Relaxed crystal structures

YbB12 (Fm-3m), relaxed in LDA:
{"group": "Fm-3m", "cell": {"a": 7.369}, "sites": [["Yb", "4a", 0, 0, 0], ["B", "48i", 0.5, 0.1687, 0.1687]]}
